Relaxed structures from a DFT study of Ru(CH2C(CH)CH2) adsorbed on Al-terminated RuAl(100)

They can include metastable forms and reference structures, such as a clean host or a free molecule. Learned potentials proposed many of the starting structures, and made any amorphous part.

A slab (Al48C4H5Ru37), relaxed in rev-vdW-DF2 with the first 48 atoms held:
94
Lattice="10.7907 0 0 -4.1503 9.9606 0 0 0 25" pbc="T T F"
Al 0 0 6
Al 4.15 0.83 6
Al 8.3 1.66 6
Al 1.66 2.49 6
Al 5.81 3.32 6
Al -0.83 4.15 6
Al 3.32 4.98 6
Al 7.471 5.81 6
Al 0.83 6.64 6
Al 4.98 7.471 6
Al -1.66 8.3 6
Al 2.49 9.131 6
Ru 2.075 0.415 7.496
Ru 6.225 1.245 7.496
Ru -0.415 2.075 7.496
Ru 3.735 2.905 7.496
Ru 7.886 3.735 7.496
Ru 1.245 4.565 7.496
Ru 5.395 5.395 7.496
Ru -1.245 6.225 7.496
Ru 2.905 7.056 7.496
Ru 7.055 7.886 7.496
Ru 0.415 8.716 7.496
Ru 4.565 9.546 7.496
Al 0 0 8.993
Al 4.15 0.83 8.993
Al 8.3 1.66 8.993
Al 1.66 2.49 8.993
Al 5.81 3.32 8.993
Al -0.83 4.15 8.993
Al 3.32 4.98 8.993
Al 7.471 5.81 8.993
Al 0.83 6.64 8.993
Al 4.98 7.471 8.993
Al -1.66 8.3 8.993
Al 2.49 9.131 8.993
Ru 2.075 0.415 10.489
Ru 6.225 1.245 10.489
Ru -0.415 2.075 10.489
Ru 3.735 2.905 10.489
Ru 7.886 3.735 10.489
Ru 1.245 4.565 10.489
Ru 5.395 5.395 10.489
Ru -1.245 6.225 10.489
Ru 2.905 7.056 10.489
Ru 7.055 7.886 10.489
Ru 0.415 8.716 10.489
Ru 4.565 9.546 10.489
Al 10.753 -0.001 11.99
Al 4.152 0.84 11.959
Al 8.318 1.646 11.996
Al 1.645 2.504 11.981
Al 5.829 3.318 11.959
Al -0.819 4.141 11.988
Al 3.313 5.015 11.975
Al 7.483 5.806 11.968
Al 0.845 6.601 11.986
Al 4.962 7.476 11.988
Al -1.677 8.285 11.96
Al 2.526 9.138 11.991
Ru 2.062 0.405 13.398
Ru 0.42 8.694 13.411
Ru 6.193 1.226 13.532
Ru 3.749 2.924 13.457
Ru 7.897 3.728 13.522
Ru 5.407 5.393 13.528
Ru -1.216 6.261 13.547
Ru 7.066 7.877 13.501
Ru -0.36 2.045 13.616
Ru 1.256 4.561 13.551
Ru 2.856 7.097 13.583
Ru 4.544 9.54 13.597
Al 4.048 0.825 14.824
Al 8.279 1.651 14.802
Al 5.806 3.298 14.78
Al -0.821 4.169 14.787
Al 3.323 5.001 14.781
Al 7.501 5.822 14.784
Al 4.972 7.465 14.8
Al 1.774 2.513 14.922
Al -1.608 8.362 14.894
Al -4.114 9.875 14.913
Al 0.823 6.612 15.039
Al 2.372 9.159 15.027
Ru 2.029 0.439 16.308
C -0.931 8.863 16.898
C 1.607 9.215 16.985
C 0.629 6.94 17.121
C 0.404 8.38 17.074
H 5.575 0.305 17.248
H -0.242 6.347 17.432
H -1.682 8.204 17.4
H 1.544 6.627 17.644
H 2.42 8.809 17.609

A slab (Al48C4H5Ru37), relaxed in rev-vdW-DF2 with the first 48 atoms held:
94
Lattice="10.7907 0 0 -4.1503 9.9606 0 0 0 25" pbc="T T F"
Al 0 0 6
Al 4.15 0.83 6
Al 8.3 1.66 6
Al 1.66 2.49 6
Al 5.81 3.32 6
Al -0.83 4.15 6
Al 3.32 4.98 6
Al 7.471 5.81 6
Al 0.83 6.64 6
Al 4.98 7.471 6
Al -1.66 8.3 6
Al 2.49 9.131 6
Ru 2.075 0.415 7.496
Ru 6.225 1.245 7.496
Ru -0.415 2.075 7.496
Ru 3.735 2.905 7.496
Ru 7.886 3.735 7.496
Ru 1.245 4.565 7.496
Ru 5.395 5.395 7.496
Ru -1.245 6.225 7.496
Ru 2.905 7.056 7.496
Ru 7.055 7.886 7.496
Ru 0.415 8.716 7.496
Ru 4.565 9.546 7.496
Al 0 0 8.993
Al 4.15 0.83 8.993
Al 8.3 1.66 8.993
Al 1.66 2.49 8.993
Al 5.81 3.32 8.993
Al -0.83 4.15 8.993
Al 3.32 4.98 8.993
Al 7.471 5.81 8.993
Al 0.83 6.64 8.993
Al 4.98 7.471 8.993
Al -1.66 8.3 8.993
Al 2.49 9.131 8.993
Ru 2.075 0.415 10.489
Ru 6.225 1.245 10.489
Ru -0.415 2.075 10.489
Ru 3.735 2.905 10.489
Ru 7.886 3.735 10.489
Ru 1.245 4.565 10.489
Ru 5.395 5.395 10.489
Ru -1.245 6.225 10.489
Ru 2.905 7.056 10.489
Ru 7.055 7.886 10.489
Ru 0.415 8.716 10.489
Ru 4.565 9.546 10.489
Al 4.141 0.827 11.95
Al 8.331 1.665 11.979
Al 1.649 2.512 11.972
Al 5.829 3.337 11.977
Al -0.842 4.147 11.998
Al 3.322 5.018 11.984
Al 7.472 5.792 11.982
Al 0.831 6.631 11.979
Al 4.97 7.441 11.987
Al -1.655 8.292 11.972
Al 2.512 9.114 11.976
Al 6.617 9.958 11.977
Ru 2.063 0.431 13.396
Ru 6.208 1.222 13.431
Ru 3.769 2.913 13.458
Ru 1.242 4.573 13.538
Ru 7.058 7.869 13.486
Ru 0.44 8.732 13.489
Ru 4.562 9.524 13.536
Ru -0.368 2.042 13.593
Ru 7.857 3.72 13.569
Ru 5.406 5.334 13.605
Ru -1.255 6.266 13.569
Ru 2.894 7.11 13.584
Al 8.281 1.631 14.749
Al 4.096 0.821 14.841
Al -0.845 4.158 14.79
Al 3.31 4.991 14.789
Al 7.473 5.812 14.827
Al 0.82 6.679 14.809
Al 4.996 7.454 14.804
Al 1.759 2.544 14.867
Al -1.696 8.44 14.865
Al 6.654 9.875 14.913
Al 5.785 3.135 15.056
Al 2.485 9.257 15.073
Ru 2.079 0.663 16.299
C 3.964 0.236 16.934
C 5.481 2.31 16.999
C 5.238 0.845 17.066
H -0.108 9.104 17.107
C 2.257 9.887 17.08
H 4.62 2.87 17.392
H 7.323 0.384 17.488
H 6.385 2.573 17.572
H 2.044 8.96 17.636

A slab (Al48C4H5Ru37), relaxed in rev-vdW-DF2 with the first 48 atoms held:
94
Lattice="10.7907 0 0 -4.1503 9.9606 0 0 0 25" pbc="T T F"
Al 0 0 6
Al 4.15 0.83 6
Al 8.3 1.66 6
Al 1.66 2.49 6
Al 5.81 3.32 6
Al -0.83 4.15 6
Al 3.32 4.98 6
Al 7.471 5.81 6
Al 0.83 6.64 6
Al 4.98 7.471 6
Al -1.66 8.3 6
Al 2.49 9.131 6
Ru 2.075 0.415 7.496
Ru 6.225 1.245 7.496
Ru -0.415 2.075 7.496
Ru 3.735 2.905 7.496
Ru 7.886 3.735 7.496
Ru 1.245 4.565 7.496
Ru 5.395 5.395 7.496
Ru -1.245 6.225 7.496
Ru 2.905 7.056 7.496
Ru 7.055 7.886 7.496
Ru 0.415 8.716 7.496
Ru 4.565 9.546 7.496
Al 0 0 8.993
Al 4.15 0.83 8.993
Al 8.3 1.66 8.993
Al 1.66 2.49 8.993
Al 5.81 3.32 8.993
Al -0.83 4.15 8.993
Al 3.32 4.98 8.993
Al 7.471 5.81 8.993
Al 0.83 6.64 8.993
Al 4.98 7.471 8.993
Al -1.66 8.3 8.993
Al 2.49 9.131 8.993
Ru 2.075 0.415 10.489
Ru 6.225 1.245 10.489
Ru -0.415 2.075 10.489
Ru 3.735 2.905 10.489
Ru 7.886 3.735 10.489
Ru 1.245 4.565 10.489
Ru 5.395 5.395 10.489
Ru -1.245 6.225 10.489
Ru 2.905 7.056 10.489
Ru 7.055 7.886 10.489
Ru 0.415 8.716 10.489
Ru 4.565 9.546 10.489
Al 2.486 9.121 11.949
Al 0.006 0.016 12.002
Al 4.12 0.831 11.966
Al 8.298 1.669 11.98
Al 1.653 2.481 12.003
Al 5.827 3.326 11.982
Al -0.839 4.157 11.984
Al 3.34 4.969 11.959
Al 7.475 5.804 11.99
Al 0.831 6.64 11.956
Al 5.003 7.453 11.96
Al -1.676 8.316 11.975
Ru 6.191 1.225 13.467
Ru -0.445 2.114 13.527
Ru 3.73 2.902 13.542
Ru 1.28 4.559 13.487
Ru 5.415 5.386 13.527
Ru -1.243 6.253 13.502
Ru 2.919 7.045 13.494
Ru 0.412 8.71 13.512
Ru 4.578 9.519 13.467
Ru 2.037 0.437 13.55
Ru 7.926 3.694 13.62
Ru 7.052 7.916 13.574
Al 4.128 0.822 14.78
Al 8.193 1.477 14.844
Al 5.818 3.287 14.806
Al 3.332 4.977 14.787
Al 7.496 5.81 14.809
Al 0.852 6.63 14.768
Al 4.977 7.471 14.791
Al -1.663 8.337 14.804
Al 2.5 9.115 14.755
Al -0.7 4.279 14.857
Al 10.745 0.07 15.02
Al 1.648 2.51 15.033
Ru 9.196 2.845 16.459
C 10.222 0.877 16.78
C 1.482 2.378 17.059
H 9.451 0.364 17.385
H 2.213 1.615 17.392
C 0.108 1.953 17.46
H 1.759 3.332 17.543
C -0.719 2.671 18.389
H -0.333 3.582 18.858
H 9.33 2.117 18.978

A slab (Al48C4H5Ru37), relaxed in rev-vdW-DF2 with the first 48 atoms held:
94
Lattice="10.7907 0 0 -4.1503 9.9606 0 0 0 25" pbc="T T F"
Al 0 0 6
Al 4.15 0.83 6
Al 8.3 1.66 6
Al 1.66 2.49 6
Al 5.81 3.32 6
Al -0.83 4.15 6
Al 3.32 4.98 6
Al 7.471 5.81 6
Al 0.83 6.64 6
Al 4.98 7.471 6
Al -1.66 8.3 6
Al 2.49 9.131 6
Ru 2.075 0.415 7.496
Ru 6.225 1.245 7.496
Ru -0.415 2.075 7.496
Ru 3.735 2.905 7.496
Ru 7.886 3.735 7.496
Ru 1.245 4.565 7.496
Ru 5.395 5.395 7.496
Ru -1.245 6.225 7.496
Ru 2.905 7.056 7.496
Ru 7.055 7.886 7.496
Ru 0.415 8.716 7.496
Ru 4.565 9.546 7.496
Al 0 0 8.993
Al 4.15 0.83 8.993
Al 8.3 1.66 8.993
Al 1.66 2.49 8.993
Al 5.81 3.32 8.993
Al -0.83 4.15 8.993
Al 3.32 4.98 8.993
Al 7.471 5.81 8.993
Al 0.83 6.64 8.993
Al 4.98 7.471 8.993
Al -1.66 8.3 8.993
Al 2.49 9.131 8.993
Ru 2.075 0.415 10.489
Ru 6.225 1.245 10.489
Ru -0.415 2.075 10.489
Ru 3.735 2.905 10.489
Ru 7.886 3.735 10.489
Ru 1.245 4.565 10.489
Ru 5.395 5.395 10.489
Ru -1.245 6.225 10.489
Ru 2.905 7.056 10.489
Ru 7.055 7.886 10.489
Ru 0.415 8.716 10.489
Ru 4.565 9.546 10.489
Al -0.007 0.017 11.956
Al 4.153 0.843 11.975
Al 8.28 1.685 11.976
Al 1.654 2.501 11.981
Al 5.799 3.338 11.998
Al -0.831 4.151 11.992
Al 3.336 4.974 11.999
Al 7.476 5.774 11.981
Al 0.841 6.61 11.979
Al 4.947 7.456 11.982
Al -1.642 8.291 11.955
Al 2.507 9.135 11.967
Ru 2.059 0.405 13.403
Ru 7.049 7.874 13.391
Ru 6.2 1.25 13.545
Ru -0.427 2.035 13.526
Ru 0.434 8.702 13.459
Ru 4.596 9.559 13.483
Ru 3.706 2.871 13.577
Ru 7.879 3.774 13.574
Ru 1.256 4.532 13.561
Ru 5.429 5.458 13.594
Ru -1.267 6.255 13.553
Ru 2.925 7.065 13.565
Al 8.29 1.658 14.783
Al 5.804 3.35 14.8
Al -0.83 4.147 14.794
Al 3.341 4.984 14.806
Al 0.823 6.634 14.779
Al -1.663 8.372 14.836
Al 2.517 9.143 14.776
Al 4.142 0.742 14.893
Al 1.589 2.397 14.934
Al 7.491 5.917 15.048
Al 4.988 7.531 15.025
Al -4.081 9.842 14.964
Ru 2.171 0.353 16.321
C 5.779 8.354 16.645
C 7.442 6.546 17.046
H 5.38 9.3 17.055
C 7.021 7.949 17.194
H 6.659 5.875 17.434
H -2.392 6.325 17.543
C -2.839 8.941 17.71
H -3.343 9.812 18.189
H -2.009 8.546 18.32
